Relaxed structures from a DFT study of Hg on Si's site in Si3N4 (P63/m)

They can include metastable forms and reference structures, such as a clean host or a free molecule. Learned potentials proposed many of the starting structures, and made any amorphous part.

A periodic cell (HgN96Si71, net moment 2 μB), relaxed in HSE06:
168
Lattice="0 -13.173 0 11.4082 -6.5865 0 -3.8027 6.5865 11.6245" pbc="T T T"
Si 5.394 -14.693 0.749
N 5.226 -12.969 0.738
N 1.386 -11.207 0.719
Si -0.201 -10.498 0.719
Si 7.383 -10.461 0.75
N -0.002 -8.77 0.671
N 4.838 -8.786 0.724
N 7.592 -8.751 0.722
Si 1.599 -8.091 0.718
Si 9.196 -8.112 0.736
Si 6.212 -7.734 0.707
N 1.421 -6.371 0.725
N 9.018 -6.386 0.736
N 5.17 -4.622 0.716
Si 3.589 -3.918 0.725
N 1.022 -2.16 0.739
N 3.811 -2.207 0.749
Si 2.439 -1.167 0.75
N 8.628 -15.384 0.76
Si 10 -14.307 0.813
N 8.993 -11.048 0.797
N 6.179 -6.786 2.144
N 10.394 -17.579 2.171
Si 7.816 -15.858 2.212
N 6.235 -15.145 2.197
N 2.4 -13.378 2.189
Si 5.186 -12.016 2.187
Si 2.21 -11.656 2.18
Si 9.809 -11.641 2.206
N 3.799 -10.984 2.172
N 6.58 -10.987 2.195
Si 4.008 -9.272 2.165
N 2.424 -8.559 2.168
N 10.039 -8.543 2.188
Si 1.379 -5.428 2.18
Si 8.989 -5.431 2.181
Si 6.008 -5.064 2.169
N 0 -4.391 2.187
N 2.778 -4.405 2.176
N 7.603 -4.399 2.192
Si 0.209 -2.674 2.182
N 9.975 -13.373 2.27
Si 5.397 -14.69 3.644
N 5.218 -12.964 3.638
N 1.371 -11.199 3.627
Si -0.214 -10.496 3.629
Si 7.395 -10.493 3.646
N -0.003 -8.78 3.623
N 4.819 -8.775 3.606
N 7.602 -8.776 3.634
Si 1.59 -8.106 3.621
Si 9.197 -8.101 3.634
Si 6.213 -7.742 3.58
N 1.416 -6.382 3.63
N 9.019 -6.378 3.633
N 5.174 -4.601 3.61
Si 3.59 -3.904 3.625
N 1.018 -2.176 3.632
N 3.803 -2.188 3.642
Si 2.419 -1.154 3.638
N 8.628 -15.365 3.662
Si 10.019 -14.33 3.682
N 8.978 -11.192 3.665
N 6.17 -6.788 4.995
Si 5.188 -12.016 5.089
Si 2.207 -11.651 5.077
N 3.8 -10.984 5.069
N 6.59 -10.989 5.103
Si 4.012 -9.27 5.057
N 2.427 -8.563 5.069
N -1.402 -6.791 5.121
Si 1.384 -5.43 5.08
Si 8.983 -5.428 5.083
Si -1.591 -5.068 5.103
Si 6.003 -5.056 5.066
N -0.001 -4.395 5.088
N 2.776 -4.4 5.075
N 7.602 -4.395 5.093
Si 0.21 -2.681 5.079
Si 7.812 -2.68 5.106
N -1.376 -1.969 5.087
N 6.239 -1.956 5.092
N 2.379 -0.199 5.082
N -1.022 2.177 5.079
N 8.629 -15.338 6.549
N 5.215 -12.972 6.534
N 1.368 -11.211 6.53
Si -0.214 -10.507 6.533
N 0.008 -8.796 6.524
N 4.824 -8.796 6.508
Si 1.59 -8.107 6.519
Si 9.207 -8.091 6.538
Si -1.365 -7.756 6.55
Si 6.198 -7.721 6.453
N 1.424 -6.384 6.53
N 9.028 -6.371 6.537
N 5.189 -4.462 6.475
Si 3.579 -3.872 6.519
N 1.036 -2.196 6.522
N 3.79 -2.163 6.543
Si 5.393 -1.524 6.54
Si 2.411 -1.145 6.53
N 8.993 -11.203 6.564
Si 7.406 -10.498 6.555
N 7.605 -8.769 6.593
N 6.132 -6.594 7.653
N 3.786 -11.022 7.943
Si 3.97 -9.312 7.93
Si 6.007 -4.956 7.93
Si 5.183 -12.036 7.986
N 6.605 -11.038 7.997
N 2.422 -8.557 7.97
N -1.351 -6.82 7.993
Si 1.411 -5.444 7.989
Si -1.554 -5.11 7.99
N 0.023 -4.41 7.99
N 2.803 -4.409 7.984
N 7.624 -4.342 8.006
Si 0.248 -2.702 7.975
Si 7.831 -2.639 8.007
N 6.236 -1.952 7.998
N -1.31 -1.944 7.966
N 2.361 -0.217 7.989
Si -2.437 1.171 7.985
Si 2.19 1.498 7.981
N -1.016 2.172 7.991
Si 7.453 -10.663 9.448
N 4.71 -9.062 9.446
N 7.855 -8.982 9.441
N 0.02 -8.793 9.449
Si 1.61 -8.119 9.446
Hg 6.248 -7.543 9.445
N 1.446 -6.392 9.446
N 5.204 -4.571 9.447
Si 3.606 -3.911 9.446
N 1.036 -2.209 9.437
N 3.804 -2.192 9.444
Si -2.071 -1.502 9.44
Si 5.393 -1.521 9.45
Si 2.419 -1.167 9.434
N -2.397 0.201 9.443
N 5.2 0.206 9.447
N 1.379 1.97 9.437
Si -0.209 2.671 9.442
Si -1.348 -7.743 9.459
N -2.395 -4.779 9.453
N -2.773 4.456 9.455
Si 5.183 -12.037 10.908
N 3.787 -11.022 10.944
N 6.606 -11.038 10.9
N 2.423 -8.557 10.922
N -1.352 -6.82 10.926
Si 1.411 -5.444 10.903
Si -1.555 -5.111 10.916
N 0.021 -4.411 10.897
N 2.803 -4.41 10.909
N 7.624 -4.341 10.895
Si 0.246 -2.703 10.898
Si 7.832 -2.637 10.902
N 6.236 -1.953 10.902
N -1.313 -1.946 10.914
N 2.361 -0.217 10.877
Si -2.437 1.172 10.902
Si 2.19 1.498 10.893
N -1.017 2.174 10.892
Si 3.97 -9.312 10.963
Si 6.007 -4.955 10.965
N 6.13 -6.594 11.237

A periodic cell (HgN96Si71, charge -4), relaxed in HSE06:
168
Lattice="0 -13.173 0 11.4082 -6.5865 0 -3.8027 6.5865 11.6245" pbc="T T T"
N 8.599 -15.328 0.727
Si 5.357 -14.669 0.726
Si 10.023 -14.334 0.727
N 5.199 -12.95 0.726
N 8.966 -11.271 0.729
N 1.455 -11.06 0.725
Si -0.232 -10.534 0.725
Si 7.416 -10.436 0.727
N -0.014 -8.798 0.728
N 7.479 -8.828 0.725
N 4.729 -8.679 0.725
Si 1.587 -8.163 0.727
Si 6.279 -7.759 0.724
Hg 11.057 -6.856 0.724
N 1.468 -6.436 0.727
N 8.774 -6.201 0.725
N 5.164 -4.577 0.725
Si 3.559 -3.879 0.726
N 1.173 -2.489 0.727
N 3.775 -2.168 0.725
Si 2.307 -1.156 0.727
N 10.331 -17.504 2.203
Si 7.794 -15.817 2.187
N 6.221 -15.093 2.173
N 2.454 -13.373 2.198
N 10.003 -13.394 2.185
Si 5.198 -12.011 2.183
Si 2.226 -11.644 2.172
Si 9.819 -11.644 2.174
N 3.817 -10.969 2.193
N 6.609 -11.046 2.193
Si 4.012 -9.245 2.168
N 2.406 -8.584 2.205
N 6.146 -6.77 2.188
Si 1.417 -5.484 2.177
Si 8.909 -5.402 2.15
Si 5.99 -5.057 2.18
N 0.035 -4.496 2.2
N 2.817 -4.461 2.194
Si 0.22 -2.773 2.203
N 10.124 -8.745 2.338
N 7.544 -4.325 2.259
N 8.611 -15.32 3.645
Si 5.399 -14.683 3.633
Si 10.027 -14.323 3.634
N 5.202 -12.965 3.646
N 8.966 -11.251 3.647
N 1.367 -11.205 3.627
Si -0.226 -10.495 3.627
Si 7.403 -10.492 3.617
N 4.821 -8.755 3.632
Si 1.589 -8.124 3.648
Si 9.238 -8.131 3.553
Si 6.247 -7.74 3.608
N 8.996 -6.376 3.616
Si 3.589 -3.917 3.641
N 3.826 -2.205 3.637
Si 2.445 -1.17 3.63
N -0.003 -8.781 3.666
N 7.612 -8.784 3.666
N 1.44 -6.404 3.653
N 5.168 -4.611 3.654
N 1.116 -2.254 3.653
Si 5.185 -12.013 5.088
Si 2.209 -11.659 5.075
N 3.799 -10.976 5.082
N 6.585 -10.994 5.088
Si 4.024 -9.262 5.078
N 2.431 -8.571 5.1
N -1.392 -6.796 5.098
N 6.195 -6.792 5.084
Si 8.982 -5.451 5.063
Si 1.378 -5.43 5.086
Si -1.592 -5.069 5.084
Si 6.017 -5.068 5.087
N -0.002 -4.391 5.093
N 2.789 -4.425 5.098
N 7.608 -4.391 5.105
Si 0.204 -2.66 5.063
Si 7.815 -2.675 5.093
N 6.235 -1.962 5.082
N -1.366 -1.94 5.107
N 2.393 -0.209 5.086
N -1.021 2.17 5.087
N 8.627 -15.352 6.542
N 5.203 -12.961 6.536
N 1.376 -11.207 6.53
N 8.975 -11.216 6.543
Si -0.213 -10.508 6.534
Si 7.393 -10.499 6.536
N 0.003 -8.789 6.547
N 4.827 -8.76 6.535
N 7.611 -8.785 6.547
Si 1.592 -8.11 6.544
Si 9.206 -8.103 6.529
Si -1.382 -7.749 6.545
Si 6.237 -7.741 6.53
N 1.409 -6.385 6.54
N 9.004 -6.378 6.539
N 5.178 -4.62 6.542
Si 3.594 -3.91 6.545
N 1.022 -2.183 6.539
N 3.806 -2.195 6.52
Si 5.4 -1.513 6.541
Si 2.421 -1.161 6.541
Si 5.184 -12.037 8.012
N 3.806 -10.978 7.968
N 6.583 -10.999 7.986
Si 4.02 -9.266 7.989
N 2.436 -8.553 7.99
N -1.403 -6.796 7.993
N 6.211 -6.792 7.982
Si 1.384 -5.427 7.992
Si -1.595 -5.072 7.998
Si 6.014 -5.065 7.999
N -0.003 -4.394 7.988
N 2.784 -4.411 7.991
N 7.602 -4.385 7.995
Si 0.217 -2.674 7.992
Si 7.806 -2.657 8.018
N -1.374 -1.983 7.985
N 6.238 -1.936 7.965
N 2.39 -0.208 7.988
Si -2.431 1.157 7.988
Si 2.215 1.514 7.988
N -1.015 2.161 7.98
Si 7.379 -10.493 9.447
N 0.025 -8.793 9.435
N 7.602 -8.779 9.418
N 4.809 -8.732 9.433
Si 1.598 -8.098 9.445
Si -1.356 -7.757 9.45
Si 6.226 -7.734 9.444
N 1.402 -6.381 9.431
N 5.162 -4.664 9.436
N -2.437 -4.621 9.448
N 1.018 -2.173 9.442
N 3.808 -2.198 9.407
Si -2.213 -1.535 9.43
N -2.367 0.185 9.425
N 1.367 1.975 9.419
Si -0.214 2.668 9.436
N -2.687 4.336 9.426
Si 3.6 -3.906 9.462
Si 5.433 -1.544 9.519
Si 2.441 -1.156 9.464
N 5.194 0.211 9.459
N 6.32 -2.16 10.734
N 3.741 -10.912 10.815
Si 5.107 -11.989 10.925
N 6.528 -10.917 10.872
Si 3.993 -9.232 10.892
N 2.42 -8.508 10.903
N -1.346 -6.786 10.88
N 6.2 -6.806 10.895
Si 1.395 -5.425 10.895
Si -1.577 -5.058 10.903
Si 6.016 -5.056 10.908
N 2.806 -4.46 10.886
N 7.64 -4.495 10.883
N 0.014 -4.383 10.88
Si 7.825 -2.772 10.875
Si 0.208 -2.658 10.905
N -1.398 -1.997 10.875
N 2.342 -0.184 10.884
Si -2.387 1.103 10.9
Si 2.187 1.529 10.894
N -0.986 2.126 10.883

A periodic cell (HgN96Si71, charge -2), relaxed in HSE06:
168
Lattice="0 -13.173 0 11.4082 -6.5865 0 -3.8027 6.5865 11.6245" pbc="T T T"
N 8.638 -15.417 0.731
Si 5.444 -14.685 0.711
Si 10.01 -14.366 0.721
N 5.238 -12.96 0.721
N 1.381 -11.223 0.732
N 8.951 -11.232 0.725
Si -0.21 -10.527 0.728
Si 7.389 -10.497 0.733
N -0.006 -8.809 0.732
N 4.781 -8.734 0.73
Si 1.589 -8.14 0.744
Si 9.135 -8.104 0.739
Si 6.195 -7.736 0.74
N 5.183 -4.61 0.73
Si 3.588 -3.894 0.724
N 3.88 -2.19 0.708
Si 2.515 -14.297 0.786
N 7.538 -8.786 0.806
N 1.495 -6.431 0.758
N 8.97 -6.367 0.759
N 1.241 -2.114 1.087
N 10.391 -17.599 2.189
Si 7.816 -15.865 2.171
N 6.25 -15.131 2.176
N 10.005 -13.385 2.157
N 2.53 -13.312 2.236
Si 5.183 -12.018 2.178
Si 2.238 -11.628 2.194
Si 9.831 -11.647 2.155
N 3.824 -10.952 2.177
N 6.582 -11.001 2.189
Si 4.013 -9.247 2.188
N 2.412 -8.598 2.203
N 10.014 -8.565 2.195
N 6.171 -6.784 2.193
Si 1.394 -5.434 2.173
Si 8.975 -5.431 2.196
Si 6.001 -5.062 2.186
N 0.014 -4.388 2.209
N 2.812 -4.436 2.185
N 7.593 -4.396 2.204
Si 0.227 -2.651 2.252
N 8.631 -15.349 3.6
Si 5.383 -14.693 3.616
Si 10.028 -14.322 3.614
N 5.226 -12.967 3.628
N 1.378 -11.193 3.64
N 8.985 -11.206 3.62
Si -0.211 -10.501 3.637
Si 7.4 -10.499 3.629
N -0.005 -8.784 3.635
N 4.819 -8.745 3.637
Si 1.585 -8.109 3.641
Si 9.198 -8.111 3.641
Si 6.228 -7.734 3.641
N 1.415 -6.384 3.637
N 9.006 -6.383 3.649
N 5.178 -4.605 3.644
Si 3.589 -3.91 3.631
N 3.793 -2.195 3.621
Si 2.415 -1.144 3.642
N 7.6 -8.781 3.659
N 0.999 -2.141 3.732
Si 7.808 -2.665 5.038
Si 5.187 -12.02 5.075
Si 2.217 -11.649 5.09
N 3.809 -10.973 5.071
N 6.591 -11 5.083
Si 4.014 -9.258 5.081
N 2.426 -8.56 5.09
N -1.396 -6.784 5.059
N 6.196 -6.784 5.093
Si 1.382 -5.429 5.084
Si 8.983 -5.431 5.097
Si -1.587 -5.064 5.073
Si 6.015 -5.056 5.094
N 0.002 -4.385 5.111
N 2.787 -4.412 5.086
N 7.607 -4.385 5.076
Si 0.201 -2.664 5.138
N -1.392 -1.979 5.107
N 6.215 -1.979 5.06
N 2.405 -0.194 5.105
N -1.016 2.168 5.088
N 8.608 -15.314 6.443
N 5.209 -12.97 6.521
N 1.38 -11.188 6.535
N 8.981 -11.198 6.527
Si -0.211 -10.497 6.542
Si 7.395 -10.5 6.535
N -0.002 -8.782 6.534
N 4.827 -8.764 6.527
N 7.594 -8.783 6.547
Si 1.588 -8.104 6.54
Si 9.184 -8.109 6.548
Si -1.384 -7.731 6.523
Si 6.224 -7.735 6.544
N 1.424 -6.38 6.532
N 9.014 -6.384 6.546
N 5.18 -4.618 6.547
Si 3.594 -3.912 6.539
N 3.796 -2.195 6.516
Si 5.394 -1.527 6.526
Si 2.423 -1.148 6.548
N 1.013 -2.156 6.576
N -1.27 -6.727 7.93
Si 7.832 -2.649 7.922
Si 5.174 -12.019 7.974
N 3.793 -10.983 7.954
N 6.588 -11.011 7.982
Si 4.016 -9.279 7.969
N 2.453 -8.542 7.979
N 6.196 -6.799 8.001
Si 1.38 -5.431 7.985
Si 6.027 -5.059 8.012
Si -1.566 -5.043 7.974
N 0.019 -4.367 8.004
N 2.779 -4.416 7.98
N 7.619 -4.386 7.97
Si 0.207 -2.661 8.013
N -1.396 -2.014 7.987
N 6.211 -1.978 7.974
N 2.371 -0.196 7.996
Si -2.41 1.154 8.007
Si 2.201 1.525 7.993
N -0.99 2.151 7.988
N -2.564 4.475 9.088
Si 7.395 -10.527 9.444
N 4.835 -8.831 9.414
N 7.598 -8.808 9.445
Si 1.644 -8.098 9.446
Si 6.206 -7.779 9.438
Si -1.286 -7.71 9.381
N 1.435 -6.374 9.443
N -2.423 -4.639 9.437
N 5.149 -4.645 9.443
Si 3.586 -3.911 9.436
N 3.734 -2.2 9.368
Si -2.215 -1.553 9.443
Si 5.332 -1.518 9.43
Si 2.391 -1.15 9.446
N -2.31 0.157 9.422
N 5.168 0.219 9.411
N 1.382 1.978 9.447
Si -0.214 2.693 9.45
N 0.079 -8.776 9.452
N 0.978 -2.147 9.467
N 3.802 -10.996 10.893
N 6.591 -11.038 10.898
Si 4.04 -9.292 10.886
N 2.495 -8.528 10.89
N 6.049 -6.895 10.892
N -1.353 -6.803 10.896
Si 1.387 -5.425 10.895
Si 5.987 -5.15 10.896
Si -1.584 -5.094 10.897
N 7.565 -4.729 10.903
N 0.001 -4.394 10.901
N 2.774 -4.39 10.897
Si 0.19 -2.679 10.91
N -1.405 -2.02 10.906
N 5.944 -1.918 10.897
N 2.38 -0.208 10.905
Si -2.402 1.08 10.902
Si 5.174 1.117 10.897
Si 2.207 1.518 10.901
N -1.001 2.147 10.899
Hg -3.466 3.973 10.899

A periodic cell (HgN96Si71, charge -1, net moment 1 μB), relaxed in HSE06:
168
Lattice="0 -13.173 0 11.4082 -6.5865 0 -3.8027 6.5865 11.6245" pbc="T T T"
N 8.609 -15.335 0.722
Si 5.4 -14.718 0.737
Si 9.992 -14.286 0.712
N 5.245 -12.99 0.731
N 9.006 -11.167 0.721
Si 7.418 -10.487 0.727
N 7.623 -8.773 0.729
N -0.044 -8.717 0.708
Si 1.572 -8.112 0.732
Si 9.218 -8.093 0.727
Si 6.253 -7.723 0.743
N 1.401 -6.378 0.727
N 9.029 -6.368 0.731
N 5.177 -4.66 0.73
Si 3.601 -3.948 0.74
N 1.03 -2.202 0.748
Si 11.126 -17.012 0.786
N 4.821 -8.682 0.75
N 3.839 -2.257 0.8
Si 2.461 -1.211 0.75
N 1.238 -11.026 1.067
N 10.285 -17.514 2.229
Si 7.819 -15.852 2.181
N 6.238 -15.15 2.191
N 2.411 -13.387 2.193
N 9.977 -13.365 2.174
Si 5.173 -12.014 2.167
Si 9.822 -11.643 2.166
N 3.795 -10.97 2.194
N 6.582 -10.989 2.16
Si 4.007 -9.25 2.18
N 2.435 -8.52 2.184
N 10.042 -8.549 2.185
N 6.229 -6.786 2.2
Si 1.377 -5.441 2.184
Si 8.957 -5.425 2.193
Si 6.005 -5.071 2.189
N 0.004 -4.394 2.189
N 2.785 -4.435 2.191
N 7.58 -4.389 2.177
Si 0.215 -2.679 2.19
Si 2.188 -11.649 2.261
N 8.62 -15.341 3.63
Si 5.393 -14.693 3.633
Si 10.032 -14.335 3.615
N 5.21 -12.966 3.624
N 8.974 -11.196 3.598
Si -0.217 -10.507 3.648
Si 7.387 -10.499 3.617
N 0.003 -8.789 3.619
N 4.821 -8.759 3.636
N 7.607 -8.784 3.633
Si 1.59 -8.107 3.633
Si 9.198 -8.106 3.635
Si 6.228 -7.744 3.642
N 1.394 -6.384 3.64
N 9.005 -6.383 3.639
N 5.165 -4.624 3.636
Si 3.584 -3.914 3.639
N 1.023 -2.179 3.644
Si 2.425 -1.153 3.644
N 1.356 -11.232 3.728
N 3.802 -2.201 3.655
Si -1.597 -5.077 5.035
Si 5.178 -12.018 5.077
Si 2.206 -11.666 5.139
N 3.796 -10.979 5.105
N 6.572 -10.991 5.06
Si 4.011 -9.263 5.085
N 2.429 -8.554 5.084
N -1.397 -6.799 5.06
N 6.197 -6.791 5.089
Si 1.37 -5.435 5.089
Si 8.978 -5.429 5.09
Si 6.01 -5.067 5.082
N -0.007 -4.392 5.075
N 2.775 -4.415 5.09
N 7.597 -4.388 5.076
Si 0.21 -2.677 5.092
Si 7.816 -2.672 5.078
N -1.371 -1.964 5.087
N 6.231 -1.968 5.085
N 2.407 -0.215 5.106
N -1.035 2.179 5.105
N 8.96 -11.23 6.444
N 8.627 -15.348 6.526
N 5.207 -12.971 6.529
Si -0.218 -10.502 6.549
Si 7.387 -10.503 6.518
N 0.001 -8.788 6.519
N 4.817 -8.754 6.533
N 7.606 -8.783 6.536
Si 1.591 -8.108 6.536
Si 9.195 -8.104 6.538
Si -1.376 -7.74 6.522
Si 6.224 -7.743 6.54
N 1.407 -6.381 6.543
N 8.996 -6.382 6.537
N 5.173 -4.61 6.528
Si 3.585 -3.915 6.539
N 1.02 -2.177 6.544
N 3.806 -2.204 6.548
Si 5.395 -1.521 6.537
Si 2.429 -1.165 6.548
N 1.361 -11.215 6.576
N 6.481 -10.925 7.936
Si -1.617 -5.064 7.91
Si 5.155 -12.012 7.976
N 3.778 -10.977 8.002
Si 4.017 -9.266 7.984
N 2.437 -8.563 7.977
N -1.391 -6.801 7.974
N 6.17 -6.776 7.98
Si 1.369 -5.43 7.999
Si 6.018 -5.054 7.973
N -0.009 -4.385 7.98
N 2.782 -4.407 7.996
N 7.608 -4.392 7.969
Si 0.203 -2.666 7.998
Si 7.821 -2.678 7.979
N 6.238 -1.964 7.986
N -1.368 -1.934 7.988
N 2.429 -0.204 7.989
Si -2.427 1.147 7.992
Si 2.203 1.511 8.012
N -1.02 2.153 7.997
N -2.568 -4.445 9.105
Si 7.323 -10.425 9.381
N 0.037 -8.844 9.373
N 4.806 -8.749 9.442
Si 1.598 -8.131 9.432
Si -1.341 -7.798 9.417
Si 6.188 -7.698 9.445
N 1.443 -6.404 9.436
N 5.204 -4.581 9.423
Si 3.616 -3.902 9.43
N 3.821 -2.188 9.447
N 1.019 -2.1 9.429
Si -2.232 -1.525 9.44
Si 5.415 -1.507 9.444
Si 2.45 -1.139 9.444
N -2.404 0.209 9.448
N 5.228 0.218 9.439
Si -0.201 2.638 9.446
N -2.773 4.385 9.421
N 7.561 -8.716 9.452
N 1.374 1.926 9.466
Si 5.207 -12.003 10.897
N 3.811 -10.977 10.901
N 6.588 -10.956 10.896
Si 4.009 -9.263 10.895
N 2.419 -8.577 10.897
N -1.264 -7.041 10.896
N 6.139 -6.749 10.89
Si 1.469 -5.475 10.896
Hg -1.72 -5.022 10.899
Si 6.02 -5.029 10.885
N 2.871 -4.449 10.891
N 7.615 -4.38 10.893
N 0.299 -4.268 10.899
Si 0.245 -2.576 10.902
N -1.373 -1.954 10.898
N 6.256 -1.951 10.898
N 2.438 -0.207 10.905
Si -2.423 1.154 10.9
Si 2.227 1.508 10.909
N -1.013 2.163 10.905
Si -3.563 3.922 10.897

A periodic cell (HgN96Si71, charge -1, net moment 1 μB), relaxed in HSE06:
168
Lattice="0 -13.173 0 11.4082 -6.5865 0 -3.8027 6.5865 11.6245" pbc="T T T"
N 8.626 -15.371 0.737
Si 5.396 -14.702 0.741
N 5.227 -12.974 0.734
N 1.384 -11.211 0.72
Si -0.205 -10.501 0.715
Si 7.388 -10.467 0.744
N 0.004 -8.778 0.674
N 4.832 -8.791 0.726
N 7.591 -8.757 0.721
Si 1.599 -8.091 0.717
Si 9.195 -8.113 0.735
Si 6.208 -7.74 0.708
N 1.452 -6.369 0.73
N 9.023 -6.392 0.74
N 5.157 -4.634 0.724
Si 3.585 -3.917 0.727
N 1.02 -2.141 0.741
Si 2.442 -1.16 0.75
Si 10.011 -14.3 0.786
N 8.994 -11.058 0.786
N 3.807 -2.206 0.756
N 6.182 -6.79 2.145
N 10.394 -17.582 2.171
Si 7.823 -15.852 2.192
N 6.235 -15.147 2.193
N 2.404 -13.376 2.193
Si 5.187 -12.021 2.182
Si 2.21 -11.656 2.18
Si 9.811 -11.653 2.194
N 3.8 -10.988 2.169
N 6.582 -10.992 2.19
Si 4.007 -9.275 2.17
N 2.424 -8.564 2.169
N 10.038 -8.551 2.188
Si 1.385 -5.429 2.181
Si 8.987 -5.432 2.18
Si 6.01 -5.065 2.171
N 0.002 -4.394 2.182
N 2.775 -4.396 2.184
N 7.604 -4.396 2.201
Si 0.21 -2.676 2.179
N 9.973 -13.381 2.265
Si 5.4 -14.693 3.64
N 5.219 -12.967 3.634
N 1.371 -11.201 3.627
Si -0.214 -10.494 3.626
Si 7.398 -10.497 3.642
N -0.001 -8.78 3.622
N 4.819 -8.779 3.61
N 7.603 -8.78 3.63
Si 1.592 -8.108 3.623
Si 9.196 -8.105 3.634
Si 6.212 -7.746 3.584
N 1.421 -6.383 3.631
N 9.022 -6.381 3.632
N 5.175 -4.607 3.616
Si 3.594 -3.906 3.63
N 1.018 -2.176 3.632
N 3.805 -2.189 3.645
Si 2.422 -1.155 3.639
N 8.626 -15.366 3.656
Si 10.018 -14.333 3.675
N 8.981 -11.196 3.656
N 6.168 -6.797 4.996
Si 5.186 -12.017 5.086
Si 2.209 -11.649 5.08
N 3.802 -10.981 5.06
N 6.592 -10.993 5.097
Si 4.019 -9.263 5.076
N 2.428 -8.565 5.07
N -1.397 -6.79 5.112
Si 1.386 -5.434 5.083
Si 8.988 -5.431 5.084
Si -1.59 -5.069 5.097
Si 6.006 -5.068 5.075
N 0.001 -4.397 5.084
N 2.778 -4.402 5.079
N 7.604 -4.4 5.1
Si 0.208 -2.683 5.078
Si 7.814 -2.684 5.102
N -1.377 -1.974 5.086
N 6.238 -1.963 5.088
N 2.381 -0.201 5.084
N -1.026 2.186 5.074
N 8.626 -15.32 6.541
N 5.22 -12.976 6.527
N 1.355 -11.222 6.526
Si -0.219 -10.505 6.532
N 0.003 -8.794 6.516
N 4.823 -8.783 6.528
Si 1.591 -8.116 6.524
Si 9.207 -8.091 6.541
Si -1.362 -7.75 6.545
Si 6.21 -7.713 6.476
N 1.425 -6.388 6.531
N 9.059 -6.369 6.533
N 5.189 -4.473 6.484
Si 3.584 -3.879 6.524
N 1.03 -2.2 6.523
N 3.789 -2.168 6.542
Si 5.393 -1.525 6.536
Si 2.408 -1.15 6.532
N 8.992 -11.208 6.557
Si 7.403 -10.501 6.553
N 7.611 -8.778 6.586
N 6.305 -6.559 7.637
N 3.766 -11.053 7.902
Si 6.045 -4.953 7.929
Si 5.169 -12.035 7.982
N 6.601 -11.044 7.99
Si 3.978 -9.336 7.972
N 2.407 -8.584 7.965
N -1.346 -6.812 7.989
Si 1.41 -5.448 7.991
Si -1.562 -5.103 7.991
N 0.02 -4.411 7.989
N 2.805 -4.416 7.987
N 7.645 -4.309 8.01
Si 0.236 -2.701 7.978
Si 7.838 -2.614 8.006
N -1.323 -1.949 7.973
N 6.234 -1.947 7.996
N 2.347 -0.232 7.99
Si -2.442 1.172 7.987
Si 2.184 1.488 7.977
N -1.019 2.181 7.989
Si 7.431 -10.63 9.446
N 4.667 -9.078 9.445
N 7.81 -8.947 9.444
N 0.019 -8.793 9.448
Si 1.62 -8.134 9.445
Hg 6.032 -7.522 9.442
N 1.447 -6.399 9.445
N 5.219 -4.572 9.446
Si 3.619 -3.92 9.446
N 1.031 -2.217 9.438
N 3.803 -2.198 9.443
Si -2.108 -1.494 9.44
Si 5.39 -1.518 9.448
Si 2.413 -1.177 9.435
N -2.374 0.214 9.444
N 5.193 0.204 9.446
N 1.37 1.955 9.438
Si -0.21 2.669 9.442
Si -1.337 -7.734 9.456
N -2.408 -4.761 9.45
N -2.776 4.492 9.452
N 6.601 -11.045 10.902
Si 3.978 -9.337 10.919
N 2.408 -8.584 10.925
N -1.346 -6.812 10.925
Si 1.409 -5.448 10.899
Si -1.563 -5.104 10.91
N 0.019 -4.412 10.895
N 2.805 -4.417 10.905
N 7.645 -4.308 10.891
Si 0.234 -2.702 10.897
Si 7.838 -2.613 10.898
N -1.326 -1.951 10.908
N 6.234 -1.947 10.901
N 2.347 -0.232 10.877
Si 5.169 1.137 10.909
Si -2.442 1.172 10.901
Si 2.183 1.487 10.9
N -1.02 2.183 10.895
N 3.766 -11.054 10.985
Si 6.044 -4.953 10.964
N 6.3 -6.559 11.249
